Relaxed structures from a DFT study of the etch step (*O)3Si(SH) + HF(g) → (*O)2SiF(SH) + *OH (HF breaking the Si-O back bond) on α-cristobalite SiO2(101) with 4.9 single silanols per nm²

They can include metastable forms, forms that only their symmetry keeps from distorting, and reference structures, such as a clean host or a free molecule. Many lattices were held, and may come from another functional. Learned potentials proposed many of the starting structures, and made any amorphous part.

A slab (1 F, 17 H, 63 O, 1 S and 32 Si atoms), relaxed in r2SCAN+rVV10 with the first 40 atoms held:
114
Lattice="12.8567 0 0 -2.0524 12.6918 0 0 0 22.5" pbc="T T F"
H 7.08 2.814 6
H 3.353 5.987 6
H -0.375 9.16 6
H 8.755 12.333 6
H 1.73 0.184 6.474
H 10.859 3.357 6.474
H 7.132 6.53 6.474
H 3.405 9.703 6.474
O 5.86 1.102 7.332
O 2.133 4.275 7.332
O 11.262 7.448 7.332
O 7.535 10.621 7.332
Si 6.589 2.542 7.355
Si 2.862 5.715 7.355
Si -0.866 8.888 7.355
Si 8.264 12.061 7.355
Si 2.254 0.295 7.843
O 9.267 0.518 7.774
Si 11.383 3.467 7.843
O 5.539 3.691 7.774
Si 7.656 6.64 7.843
O 1.812 6.864 7.774
Si 3.929 9.813 7.843
O 10.941 10.037 7.774
O 0 2.816 7.898
O 9.129 5.989 7.898
O 5.402 9.162 7.898
O 1.675 12.335 7.898
Si 5.232 0.017 8.345
O 2.383 1.84 8.29
Si 1.505 3.19 8.345
O 11.512 5.013 8.29
Si 10.634 6.363 8.345
O 7.785 8.186 8.29
Si 6.907 9.536 8.345
O 4.058 11.358 8.29
O 7.806 2.577 8.414
O 4.078 5.75 8.414
O 0.351 8.923 8.414
O 9.481 12.096 8.414
Si 5.38 4.893 8.848
Si 9.107 1.722 8.851
O 10.41 2.675 8.867
O 6.68 5.851 8.864
Si 1.651 8.064 8.853
O 2.953 9.022 8.865
Si 10.778 11.236 8.854
O -0.774 12.191 8.867
O 5.23 0.651 9.83
O 1.525 3.816 9.832
O 10.678 7.022 9.813
O 6.921 10.187 9.823
O 5.203 4.302 10.339
O 1.468 7.476 10.347
O 10.561 10.656 10.346
O 8.92 1.161 10.359
O 9.22 5.355 11.201
Si 10.003 6.773 11.25
Si 4.573 0.431 11.287
O 0.068 2.16 11.265
Si 0.858 3.576 11.279
O 5.444 8.568 11.263
Si 6.275 9.956 11.279
O 1.738 11.708 11.298
O 3.585 1.658 11.637
O -0.156 4.791 11.605
O 8.975 7.971 11.579
O 5.298 11.197 11.638
Si 9.414 1.401 11.881
Si 5.696 4.548 11.862
Si 1.948 7.695 11.88
Si 11.062 10.846 11.877
O 10.858 0.746 12.149
O 7.166 3.933 12.114
O 3.42 7.078 12.128
O -0.324 10.221 12.067
O 5.83 6.124 12.185
O 2.069 9.263 12.237
O 9.549 2.961 12.268
O -1.678 12.412 12.256
O 5.76 0.458 12.389
Si 12.416 1.103 12.393
O 2.012 3.6 12.413
Si 8.705 4.339 12.359
O 11.158 6.789 12.382
Si 4.963 7.473 12.365
O 7.443 9.955 12.392
Si 1.204 10.622 12.39
Si -0.38 5.924 12.745
Si 8.75 9.072 12.749
Si 3.371 2.799 12.775
O 4.632 3.809 12.823
O 0.897 6.911 12.831
O 10.026 10.061 12.843
Si 5.03 12.309 12.78
O 8.312 0.698 12.863
O 8.93 5.049 13.808
O -0.22 1.762 13.865
O 5.19 8.091 13.854
O 1.322 11.226 13.886
O 8.387 8.324 14.147
H 7.58 1.803 14.155
O 3.072 2.156 14.235
H 9.828 4.987 14.167
O -0.75 5.222 14.167
H 6.102 8.081 14.184
H 4.881 10.165 14.244
H 0.658 1.651 14.253
H 8.738 7.435 14.282
H 2.209 11.257 14.278
H -0.3 4.402 14.398
H 3.799 1.735 14.705
S 4.71 11.432 14.683
F 6.929 2.091 14.761

A slab (1 F, 17 H, 63 O, 1 S and 32 Si atoms), relaxed in r2SCAN+rVV10 with the first 40 atoms held:
114
Lattice="12.8567 0 0 -2.0524 12.6918 0 0 0 22.5" pbc="T T F"
H 7.08 2.814 6
H 3.353 5.987 6
H -0.375 9.16 6
H 8.755 12.333 6
H 1.73 0.184 6.474
H 10.859 3.357 6.474
H 7.132 6.53 6.474
H 3.405 9.703 6.474
O 5.86 1.102 7.332
O 2.133 4.275 7.332
O 11.262 7.448 7.332
O 7.535 10.621 7.332
Si 6.589 2.542 7.355
Si 2.862 5.715 7.355
Si -0.866 8.888 7.355
Si 8.264 12.061 7.355
Si 2.254 0.295 7.843
O 9.267 0.518 7.774
Si 11.383 3.467 7.843
O 5.539 3.691 7.774
Si 7.656 6.64 7.843
O 1.812 6.864 7.774
Si 3.929 9.813 7.843
O 10.941 10.037 7.774
O 0 2.816 7.898
O 9.129 5.989 7.898
O 5.402 9.162 7.898
O 1.675 12.335 7.898
Si 5.232 0.017 8.345
O 2.383 1.84 8.29
Si 1.505 3.19 8.345
O 11.512 5.013 8.29
Si 10.634 6.363 8.345
O 7.785 8.186 8.29
Si 6.907 9.536 8.345
O 4.058 11.358 8.29
O 7.806 2.577 8.414
O 4.078 5.75 8.414
O 0.351 8.923 8.414
O 9.481 12.096 8.414
Si 9.105 1.722 8.833
Si 5.38 4.889 8.845
Si 10.778 11.235 8.849
O 10.409 2.675 8.871
O 6.678 5.851 8.863
Si 1.65 8.064 8.851
O 2.954 9.019 8.866
O -0.775 12.192 8.867
O 5.268 0.654 9.825
O 1.558 3.858 9.813
O 10.69 7.032 9.809
O 6.848 10.171 9.842
O 8.937 1.119 10.333
O 5.236 4.239 10.315
O 1.461 7.466 10.339
O 10.548 10.649 10.335
O 0.268 2.122 11.245
O 9.297 5.345 11.211
Si 4.659 0.405 11.299
Si 0.968 3.581 11.284
Si 10.063 6.773 11.265
O 1.856 11.664 11.297
Si 6.335 10.068 11.381
O 5.515 8.672 11.543
O 3.638 1.618 11.641
O 9.036 7.952 11.641
O -0.102 4.731 11.661
Si 9.601 1.383 11.762
Si 5.782 4.503 11.817
Si 2.022 7.647 11.849
Si -1.69 10.795 11.825
O 5.459 11.353 11.816
O -0.224 10.139 11.88
O 11.037 0.716 11.967
O 5.927 6.093 12.047
O 3.496 7.008 11.995
O 7.258 3.879 12.066
O 9.677 2.928 12.184
O 2.158 9.209 12.24
O -1.516 12.355 12.219
Si 12.583 1.047 12.329
Si 8.793 4.288 12.328
Si 1.267 10.561 12.337
O 5.821 0.474 12.409
O 2.147 3.644 12.387
O 11.244 6.775 12.369
Si 5.018 7.385 12.395
O 7.628 10.063 12.354
Si 3.465 2.779 12.761
O 4.753 3.761 12.818
Si -0.306 5.908 12.759
O 0.997 6.859 12.829
Si 8.854 9.109 12.766
O 8.586 0.649 12.886
O 10.192 10.019 12.853
Si 4.954 12.299 13.115
H 4.242 9.734 13.639
H 8.561 1.134 13.733
O -0.16 1.672 13.824
O 9.008 4.901 13.817
O 1.242 11.153 13.842
O 5.071 7.659 13.989
H 9.924 4.923 14.137
H 0.708 1.601 14.244
O 3.122 2.147 14.22
O -0.705 5.267 14.205
O 8.454 8.443 14.193
H 2.097 11.095 14.309
H 8.873 7.611 14.436
H 5.897 7.984 14.366
F 7.047 0.563 14.511
H -0.162 4.55 14.547
S 4.393 10.748 14.496
H 3.747 1.521 14.598

A slab (1 F, 17 H, 63 O, 1 S and 32 Si atoms), relaxed in r2SCAN+rVV10 with the first 40 atoms held:
114
Lattice="12.8567 0 0 -2.0524 12.6918 0 0 0 22.5" pbc="T T F"
H 7.08 2.814 6
H 3.353 5.987 6
H -0.375 9.16 6
H 8.755 12.333 6
H 1.73 0.184 6.474
H 10.859 3.357 6.474
H 7.132 6.53 6.474
H 3.405 9.703 6.474
O 5.86 1.102 7.332
O 2.133 4.275 7.332
O 11.262 7.448 7.332
O 7.535 10.621 7.332
Si 6.589 2.542 7.355
Si 2.862 5.715 7.355
Si -0.866 8.888 7.355
Si 8.264 12.061 7.355
Si 2.254 0.295 7.843
O 9.267 0.518 7.774
Si 11.383 3.467 7.843
O 5.539 3.691 7.774
Si 7.656 6.64 7.843
O 1.812 6.864 7.774
Si 3.929 9.813 7.843
O 10.941 10.037 7.774
O 0 2.816 7.898
O 9.129 5.989 7.898
O 5.402 9.162 7.898
O 1.675 12.335 7.898
Si 5.232 0.017 8.345
O 2.383 1.84 8.29
Si 1.505 3.19 8.345
O 11.512 5.013 8.29
Si 10.634 6.363 8.345
O 7.785 8.186 8.29
Si 6.907 9.536 8.345
O 4.058 11.358 8.29
O 7.806 2.577 8.414
O 4.078 5.75 8.414
O 0.351 8.923 8.414
O 9.481 12.096 8.414
O 10.414 2.66 8.844
Si 9.105 1.716 8.863
Si 5.373 4.888 8.855
O 6.677 5.842 8.861
Si 1.65 8.064 8.858
O 2.957 9.017 8.869
Si 10.771 11.241 8.851
O -0.769 12.18 8.867
O 1.618 3.9 9.785
O 10.742 7.054 9.795
O 5.287 0.562 9.87
O 6.829 10.14 9.85
O 5.157 4.282 10.341
O 8.966 1.194 10.396
O 1.46 7.507 10.369
O 10.457 10.734 10.351
O 1.679 11.521 11.148
O 0.326 2.151 11.171
Si 1.033 3.601 11.246
O 8.956 5.737 11.17
Si 10.035 6.927 11.227
O 5.718 8.156 11.21
Si 4.583 0.202 11.274
Si 6.229 9.692 11.277
O 9.227 8.274 11.543
O 3.581 1.408 11.639
O 9.87 3.377 11.637
O -0.042 4.737 11.617
O 4.945 10.58 11.747
Si 9.622 1.777 11.778
O 7.274 3.875 11.898
Si 5.738 4.337 11.854
Si 1.918 7.678 11.915
O -0.47 10.13 11.948
Si 10.985 10.927 11.865
O 11.003 0.981 12.056
Si 8.762 4.454 12.14
O 3.421 7.13 12.125
O -1.587 12.469 12.244
Si 12.569 1.202 12.332
O 2.245 3.612 12.322
Si 1.034 10.571 12.304
O 5.692 5.84 12.425
O 11.17 6.702 12.359
Si 5 7.278 12.38
O 1.922 9.226 12.381
O 7.366 9.917 12.398
O 5.701 0.036 12.465
Si 3.433 2.588 12.735
Si -0.368 5.846 12.744
O 4.829 3.394 12.809
Si 8.768 9.213 12.769
O 0.902 6.844 12.86
O 9.92 10.335 12.934
Si 4.581 11.522 13.003
O 8.665 1.737 13.066
H 8.506 0.911 13.529
F 5.982 12.057 13.548
O 8.983 4.913 13.685
O 1.026 11.401 13.71
O -0.044 1.921 13.778
O 5.238 8.006 13.825
H 9.879 4.813 14.035
H 0.867 1.879 14.115
O 2.967 1.905 14.143
O -0.747 5.106 14.145
H 6.155 8.049 14.14
O 8.438 8.365 14.118
H 3.12 0.95 14.2
H -0.418 4.204 14.259
H 8.956 7.578 14.318
H 1.728 11.094 14.315
H 4.25 9.422 14.457
S 3.797 10.667 14.771

A slab (1 F, 17 H, 63 O, 1 S and 32 Si atoms), relaxed in r2SCAN+rVV10 with the first 40 atoms held:
114
Lattice="12.8567 0 0 -2.0524 12.6918 0 0 0 22.5" pbc="T T F"
H 7.08 2.814 6
H 3.353 5.987 6
H -0.375 9.16 6
H 8.755 12.333 6
H 1.73 0.184 6.474
H 10.859 3.357 6.474
H 7.132 6.53 6.474
H 3.405 9.703 6.474
O 5.86 1.102 7.332
O 2.133 4.275 7.332
O 11.262 7.448 7.332
O 7.535 10.621 7.332
Si 6.589 2.542 7.355
Si 2.862 5.715 7.355
Si -0.866 8.888 7.355
Si 8.264 12.061 7.355
Si 2.254 0.295 7.843
O 9.267 0.518 7.774
Si 11.383 3.467 7.843
O 5.539 3.691 7.774
Si 7.656 6.64 7.843
O 1.812 6.864 7.774
Si 3.929 9.813 7.843
O 10.941 10.037 7.774
O 0 2.816 7.898
O 9.129 5.989 7.898
O 5.402 9.162 7.898
O 1.675 12.335 7.898
Si 5.232 0.017 8.345
O 2.383 1.84 8.29
Si 1.505 3.19 8.345
O 11.512 5.013 8.29
Si 10.634 6.363 8.345
O 7.785 8.186 8.29
Si 6.907 9.536 8.345
O 4.058 11.358 8.29
O 7.806 2.577 8.414
O 4.078 5.75 8.414
O 0.351 8.923 8.414
O 9.481 12.096 8.414
Si 9.11 1.722 8.847
Si 1.646 8.062 8.847
O 10.409 2.68 8.864
Si 5.379 4.893 8.853
O 6.679 5.851 8.865
O 2.952 9.017 8.869
Si 10.778 11.237 8.853
O -0.772 12.19 8.866
O 5.251 0.617 9.846
O 1.545 3.843 9.818
O 10.674 7.026 9.812
O 6.893 10.168 9.834
O 8.948 1.151 10.347
O 1.425 7.441 10.321
O 10.556 10.666 10.346
O 5.204 4.326 10.358
O 0.164 2.13 11.228
O 9.191 5.374 11.194
Si 9.996 6.778 11.249
Si 4.618 0.415 11.316
Si 0.893 3.575 11.264
Si 6.273 9.976 11.309
O 5.46 8.571 11.351
O 1.742 11.717 11.367
O 3.63 1.655 11.628
O -0.163 4.75 11.603
O 8.986 7.987 11.588
O 5.285 11.204 11.669
Si 1.919 7.642 11.846
Si 9.468 1.406 11.861
Si 5.7 4.546 11.886
Si 11.084 10.839 11.869
O 3.393 7.009 12.047
O -0.309 10.181 12.02
O 10.928 0.773 12.108
O 7.172 3.933 12.126
O 9.589 2.978 12.203
O 2.073 9.21 12.189
Si 8.719 4.33 12.346
O 5.814 6.12 12.253
O -1.621 12.399 12.266
O 5.791 0.446 12.434
Si 12.483 1.103 12.37
O 2.055 3.631 12.389
O 11.154 6.762 12.378
Si 4.906 7.445 12.368
O 7.467 9.982 12.395
Si 1.218 10.568 12.381
Si -0.395 5.884 12.74
O 8.412 0.674 12.835
Si 3.382 2.785 12.763
O 0.886 6.872 12.822
Si 8.767 9.091 12.758
O 10.051 10.072 12.848
Si 5.105 12.35 12.815
O 4.653 3.782 12.853
O -0.148 1.793 13.829
O 8.95 5.019 13.804
O 4.929 8.034 13.906
O 1.42 11.113 13.897
H 9.855 4.974 14.149
H 0.751 1.735 14.185
O 3.018 2.099 14.194
O -0.759 5.173 14.159
O 8.421 8.358 14.164
H -0.37 4.309 14.337
H 8.713 7.446 14.28
H 5.768 8.372 14.251
H 3.594 1.405 14.53
H 1.667 10.423 14.531
H 3.829 11.014 14.597
H 3.633 8.609 14.67
S 5.031 11.586 14.776
F 2.857 8.966 15.105

A slab (1 F, 17 H, 63 O, 1 S and 32 Si atoms), relaxed in r2SCAN+rVV10 with the first 40 atoms held:
114
Lattice="12.8567 0 0 -2.0524 12.6918 0 0 0 22.5" pbc="T T F"
H 7.08 2.814 6
H 3.353 5.987 6
H -0.375 9.16 6
H 8.755 12.333 6
H 1.73 0.184 6.474
H 10.859 3.357 6.474
H 7.132 6.53 6.474
H 3.405 9.703 6.474
O 5.86 1.102 7.332
O 2.133 4.275 7.332
O 11.262 7.448 7.332
O 7.535 10.621 7.332
Si 6.589 2.542 7.355
Si 2.862 5.715 7.355
Si -0.866 8.888 7.355
Si 8.264 12.061 7.355
Si 2.254 0.295 7.843
O 9.267 0.518 7.774
Si 11.383 3.467 7.843
O 5.539 3.691 7.774
Si 7.656 6.64 7.843
O 1.812 6.864 7.774
Si 3.929 9.813 7.843
O 10.941 10.037 7.774
O 0 2.816 7.898
O 9.129 5.989 7.898
O 5.402 9.162 7.898
O 1.675 12.335 7.898
Si 5.232 0.017 8.345
O 2.383 1.84 8.29
Si 1.505 3.19 8.345
O 11.512 5.013 8.29
Si 10.634 6.363 8.345
O 7.785 8.186 8.29
Si 6.907 9.536 8.345
O 4.058 11.358 8.29
O 7.806 2.577 8.414
O 4.078 5.75 8.414
O 0.351 8.923 8.414
O 9.481 12.096 8.414
Si 9.11 1.723 8.846
Si 1.646 8.062 8.847
O 10.409 2.68 8.864
Si 5.379 4.893 8.854
O 6.679 5.851 8.864
O 2.952 9.016 8.868
Si 10.78 11.237 8.854
O -0.773 12.192 8.865
O 5.253 0.625 9.842
O 1.54 3.843 9.818
O 10.668 7.026 9.813
O 6.896 10.161 9.837
O 8.948 1.149 10.346
O 1.419 7.44 10.32
O 5.205 4.325 10.358
O 10.572 10.667 10.35
O 0.134 2.152 11.231
O 9.171 5.392 11.202
Si 9.985 6.79 11.248
Si 4.599 0.42 11.302
Si 0.88 3.589 11.263
Si 6.266 9.983 11.31
O 1.721 11.724 11.335
O 5.447 8.583 11.363
O 3.615 1.664 11.611
O -0.167 4.773 11.597
O 8.982 8.007 11.584
O 5.292 11.225 11.653
Si 1.911 7.654 11.844
Si 9.455 1.416 11.86
Si 5.69 4.551 11.89
Si 11.087 10.857 11.877
O 3.382 7.013 12.047
O 10.911 0.781 12.13
O 7.161 3.94 12.143
O -0.309 10.207 12.067
O 9.578 2.99 12.192
O 2.072 9.223 12.168
O 5.801 6.126 12.25
O -1.632 12.421 12.26
O 5.762 0.444 12.432
Si 12.467 1.12 12.375
O 2.041 3.635 12.39
Si 8.708 4.34 12.351
O 11.14 6.775 12.38
Si 4.893 7.451 12.376
O 7.453 9.993 12.407
Si 1.231 10.587 12.386
Si -0.403 5.902 12.738
O 8.387 0.693 12.832
Si 3.368 2.785 12.755
O 0.873 6.893 12.823
Si 8.763 9.107 12.756
O 10.039 10.096 12.849
Si 5.084 12.363 12.801
O 4.638 3.783 12.85
O -0.156 1.805 13.835
O 8.953 5.018 13.813
O 4.914 8.027 13.915
O 1.489 11.144 13.884
H 9.864 4.98 14.143
H 0.748 1.755 14.179
O 3.005 2.081 14.178
O -0.77 5.184 14.154
O 8.421 8.376 14.166
H -0.371 4.326 14.336
H 8.734 7.473 14.294
H 5.76 8.334 14.267
H 3.548 1.345 14.478
H 1.882 10.488 14.486
H 3.585 8.667 14.673
S 4.867 11.561 14.745
H 6.188 11.637 14.977
F 2.774 8.954 15.084

A slab (1 F, 17 H, 63 O, 1 S and 32 Si atoms), relaxed in r2SCAN+rVV10 with the first 40 atoms held:
114
Lattice="12.8567 0 0 -2.0524 12.6918 0 0 0 22.5" pbc="T T F"
H 7.08 2.814 6
H 3.353 5.987 6
H -0.375 9.16 6
H 8.755 12.333 6
H 1.73 0.184 6.474
H 10.859 3.357 6.474
H 7.132 6.53 6.474
H 3.405 9.703 6.474
O 5.86 1.102 7.332
O 2.133 4.275 7.332
O 11.262 7.448 7.332
O 7.535 10.621 7.332
Si 6.589 2.542 7.355
Si 2.862 5.715 7.355
Si -0.866 8.888 7.355
Si 8.264 12.061 7.355
Si 2.254 0.295 7.843
O 9.267 0.518 7.774
Si 11.383 3.467 7.843
O 5.539 3.691 7.774
Si 7.656 6.64 7.843
O 1.812 6.864 7.774
Si 3.929 9.813 7.843
O 10.941 10.037 7.774
O 0 2.816 7.898
O 9.129 5.989 7.898
O 5.402 9.162 7.898
O 1.675 12.335 7.898
Si 5.232 0.017 8.345
O 2.383 1.84 8.29
Si 1.505 3.19 8.345
O 11.512 5.013 8.29
Si 10.634 6.363 8.345
O 7.785 8.186 8.29
Si 6.907 9.536 8.345
O 4.058 11.358 8.29
O 7.806 2.577 8.414
O 4.078 5.75 8.414
O 0.351 8.923 8.414
O 9.481 12.096 8.414
Si 9.104 1.72 8.847
Si 5.373 4.89 8.85
O 10.407 2.673 8.869
O 6.681 5.843 8.867
Si 1.654 8.067 8.854
O 2.955 9.024 8.864
Si 10.779 11.238 8.854
O -0.773 12.192 8.866
O 5.278 0.669 9.817
O 1.515 3.832 9.824
O 10.674 6.978 9.836
O 6.93 10.18 9.826
O 8.9 1.133 10.344
O 5.137 4.3 10.333
O 1.489 7.51 10.36
O 10.574 10.669 10.352
O 1.8 11.676 11.218
Si 4.613 0.41 11.257
O 0.089 2.174 11.268
Si 0.875 3.594 11.285
O 9.201 5.37 11.305
Si 10.038 6.756 11.299
O 5.54 8.502 11.278
Si 6.317 9.921 11.291
O 3.584 1.599 11.601
O -0.135 4.801 11.64
O 9.04 7.987 11.613
O 5.308 11.138 11.662
Si 9.423 1.37 11.852
Si 5.666 4.474 11.852
Si 1.985 7.722 11.891
Si 11.094 10.875 11.875
O 7.138 3.82 11.984
O 10.872 0.718 12.084
O 3.457 7.102 12.125
O -0.285 10.257 12.052
O 9.539 2.927 12.243
O 5.821 6.038 12.234
O 2.108 9.288 12.281
O -1.645 12.44 12.255
O 5.788 0.436 12.378
Si 12.414 1.115 12.379
O 2.06 3.603 12.382
Si 8.644 4.276 12.354
O 11.193 6.754 12.426
Si 5.011 7.427 12.382
O 7.491 9.962 12.397
Si 1.246 10.651 12.354
Si 3.358 2.718 12.757
O 4.645 3.7 12.838
Si -0.312 5.931 12.8
O 0.933 6.958 12.839
Si 8.806 9.096 12.769
Si 5.048 12.275 12.777
O 8.349 0.648 12.866
O 10.077 10.092 12.86
O 8.782 4.934 13.834
O 1.389 11.374 13.808
O 12.532 1.768 13.86
O 5.252 8.06 13.865
H 8.172 1.718 14.231
H 0.564 1.889 14.22
O 3.018 1.986 14.166
H 6.164 8.036 14.192
O 8.44 8.376 14.181
H 2.252 11.275 14.245
H 3.27 1.058 14.257
O -0.405 5.275 14.272
H 4.956 10.164 14.292
H 11.914 4.485 14.382
H 8.915 7.569 14.41
H 8.546 4.32 14.543
S 4.705 11.43 14.693
F 8.018 2.38 14.885

A slab (1 F, 17 H, 63 O, 1 S and 32 Si atoms), relaxed in r2SCAN+rVV10 with the first 40 atoms held:
114
Lattice="12.8567 0 0 -2.0524 12.6918 0 0 0 22.5" pbc="T T F"
H 7.08 2.814 6
H 3.353 5.987 6
H -0.375 9.16 6
H 8.755 12.333 6
H 1.73 0.184 6.474
H 10.859 3.357 6.474
H 7.132 6.53 6.474
H 3.405 9.703 6.474
O 5.86 1.102 7.332
O 2.133 4.275 7.332
O 11.262 7.448 7.332
O 7.535 10.621 7.332
Si 6.589 2.542 7.355
Si 2.862 5.715 7.355
Si -0.866 8.888 7.355
Si 8.264 12.061 7.355
Si 2.254 0.295 7.843
O 9.267 0.518 7.774
Si 11.383 3.467 7.843
O 5.539 3.691 7.774
Si 7.656 6.64 7.843
O 1.812 6.864 7.774
Si 3.929 9.813 7.843
O 10.941 10.037 7.774
O 0 2.816 7.898
O 9.129 5.989 7.898
O 5.402 9.162 7.898
O 1.675 12.335 7.898
Si 5.232 0.017 8.345
O 2.383 1.84 8.29
Si 1.505 3.19 8.345
O 11.512 5.013 8.29
Si 10.634 6.363 8.345
O 7.785 8.186 8.29
Si 6.907 9.536 8.345
O 4.058 11.358 8.29
O 7.806 2.577 8.414
O 4.078 5.75 8.414
O 0.351 8.923 8.414
O 9.481 12.096 8.414
Si 5.379 4.893 8.847
Si 9.108 1.72 8.852
O 10.408 2.677 8.865
O 6.68 5.849 8.867
Si 1.651 8.064 8.855
O 2.953 9.021 8.865
Si 10.779 11.237 8.854
O -0.773 12.192 8.866
O 5.229 0.658 9.825
O 1.535 3.839 9.82
O 10.672 7.015 9.818
O 6.904 10.187 9.824
O 5.2 4.298 10.344
O 1.469 7.477 10.35
O 10.567 10.662 10.348
O 8.929 1.146 10.351
O 9.222 5.351 11.223
Si 4.603 0.422 11.291
O 0.139 2.152 11.258
Si 0.89 3.586 11.271
Si 10.007 6.768 11.261
O 5.476 8.536 11.268
Si 6.269 9.95 11.286
O 1.79 11.689 11.318
O 3.583 1.63 11.642
O -0.145 4.776 11.615
O 8.986 7.969 11.596
O 5.261 11.154 11.672
Si 9.441 1.368 11.874
Si 5.72 4.529 11.856
Si 1.955 7.684 11.884
Si 11.086 10.846 11.873
O -0.301 10.212 12.046
O 10.91 0.745 12.101
O 7.184 3.913 12.129
O 3.428 7.062 12.12
O 9.577 2.937 12.235
O 5.82 6.093 12.218
O 2.083 9.247 12.257
O -1.634 12.408 12.263
O 5.809 0.499 12.365
Si 12.457 1.101 12.379
O 2.075 3.644 12.376
Si 8.735 4.304 12.365
O 11.169 6.78 12.386
Si 4.968 7.459 12.373
O 7.455 9.964 12.383
Si 1.223 10.61 12.4
Si 8.762 9.089 12.75
O 8.388 0.616 12.842
Si 3.373 2.773 12.77
Si -0.372 5.911 12.752
O 0.908 6.895 12.835
O 10.047 10.066 12.841
Si 5.056 12.319 12.788
O 4.714 3.712 12.851
O -0.191 1.776 13.847
O 8.947 4.983 13.83
O 5.184 8.079 13.863
O 1.311 11.214 13.896
H 5.749 2.81 14.148
O 3.048 2.161 14.233
H 9.845 4.93 14.189
O -0.739 5.204 14.172
H 6.097 8.102 14.186
O 8.389 8.365 14.159
H 0.672 1.634 14.261
H 4.851 10.205 14.286
H 2.196 11.292 14.287
H -0.319 4.36 14.375
H 8.803 7.516 14.353
H 3.791 1.817 14.746
S 4.662 11.478 14.697
F 5.864 2.184 14.837

A slab (1 F, 17 H, 63 O, 1 S and 32 Si atoms), relaxed in r2SCAN+rVV10 with the first 40 atoms held:
114
Lattice="12.8567 0 0 -2.0524 12.6918 0 0 0 22.5" pbc="T T F"
H 7.08 2.814 6
H 3.353 5.987 6
H -0.375 9.16 6
H 8.755 12.333 6
H 1.73 0.184 6.474
H 10.859 3.357 6.474
H 7.132 6.53 6.474
H 3.405 9.703 6.474
O 5.86 1.102 7.332
O 2.133 4.275 7.332
O 11.262 7.448 7.332
O 7.535 10.621 7.332
Si 6.589 2.542 7.355
Si 2.862 5.715 7.355
Si -0.866 8.888 7.355
Si 8.264 12.061 7.355
Si 2.254 0.295 7.843
O 9.267 0.518 7.774
Si 11.383 3.467 7.843
O 5.539 3.691 7.774
Si 7.656 6.64 7.843
O 1.812 6.864 7.774
Si 3.929 9.813 7.843
O 10.941 10.037 7.774
O 0 2.816 7.898
O 9.129 5.989 7.898
O 5.402 9.162 7.898
O 1.675 12.335 7.898
Si 5.232 0.017 8.345
O 2.383 1.84 8.29
Si 1.505 3.19 8.345
O 11.512 5.013 8.29
Si 10.634 6.363 8.345
O 7.785 8.186 8.29
Si 6.907 9.536 8.345
O 4.058 11.358 8.29
O 7.806 2.577 8.414
O 4.078 5.75 8.414
O 0.351 8.923 8.414
O 9.481 12.096 8.414
Si 5.38 4.895 8.846
Si 10.779 11.238 8.849
Si 9.105 1.717 8.853
O 10.407 2.67 8.867
O 6.679 5.851 8.863
Si 1.649 8.066 8.854
O 2.953 9.021 8.864
O -0.771 12.191 8.864
O 5.265 0.625 9.847
O 1.536 3.85 9.815
O 10.629 7.028 9.817
O 6.987 10.148 9.825
O 8.9 1.107 10.349
O 5.202 4.308 10.338
O 10.564 10.672 10.341
O 1.446 7.505 10.354
H 5.44 12.008 10.798
O 0.028 2.232 11.216
Si 0.837 3.634 11.248
Si 4.599 0.498 11.316
O 9.076 5.524 11.294
Si 9.95 6.887 11.274
O 5.394 8.641 11.338
Si 6.251 10.014 11.255
O 5.223 11.262 11.373
O 1.79 11.768 11.412
O 3.561 1.719 11.557
O -0.168 4.859 11.551
O 8.995 8.146 11.592
Si 9.411 1.473 11.858
Si 5.669 4.574 11.864
Si 1.918 7.712 11.891
Si 11.064 10.928 11.859
O 9.57 3.067 12.022
O 3.391 7.091 12.113
O -0.33 10.276 12.058
O 10.851 0.815 12.15
O 7.123 3.929 12.158
O 5.794 6.149 12.188
O -1.65 12.505 12.184
O 2.028 9.275 12.292
O 5.754 0.668 12.426
Si 12.412 1.174 12.355
O 1.977 3.635 12.396
Si 8.671 4.372 12.355
O 11.135 6.841 12.375
Si 4.931 7.497 12.388
O 7.38 10.048 12.407
Si 1.198 10.657 12.425
Si 3.334 2.822 12.734
Si -0.419 5.954 12.724
O 4.596 3.835 12.821
O 0.865 6.935 12.844
Si 8.736 9.232 12.78
O 8.343 0.868 12.901
O 10.003 10.237 12.857
Si 6.907 0.509 13.528
O -0.192 1.837 13.822
O 8.865 4.856 13.885
O 5.24 7.988 13.909
O 1.356 11.306 13.905
O -0.78 5.202 14.12
F 4.88 11.736 14.132
H 0.703 1.752 14.179
O 3.052 2.132 14.175
H 9.76 5.059 14.189
O 8.59 8.54 14.231
H 4.957 8.871 14.167
H -0.412 4.323 14.27
H 7.753 8.102 14.422
H 6.575 2.855 14.531
H 3.816 1.771 14.647
H 1.049 10.804 14.664
S 6.445 1.704 15.214
